Relaxed structures: NaSc3HgSb4

In NaSc3HgSb4, a fraction x of the Sb atoms was replaced by As. Every composition used one cell of 9 atoms with 4 of these sites, and the atoms and the lattice relaxed.

NaSc3HgSb4 (P-43m), relaxed in PBE:
{"group": "P-43m", "cell": {"a": 6.737}, "sites": [["Hg", "1a", 0, 0, 0], ["Na", "1b", 0.5, 0.5, 0.5], ["Sb", "4e", 0.2488, 0.2488, 0.2488], ["Sc", "3c", 0, 0.5, 0.5]]}

NaSc3HgAs4 (P-43m), relaxed in PBE:
{"group": "P-43m", "cell": {"a": 6.287}, "sites": [["As", "4e", 0.252, 0.252, 0.252], ["Hg", "1a", 0, 0, 0], ["Na", "1b", 0.5, 0.5, 0.5], ["Sc", "3c", 0, 0.5, 0.5]]}
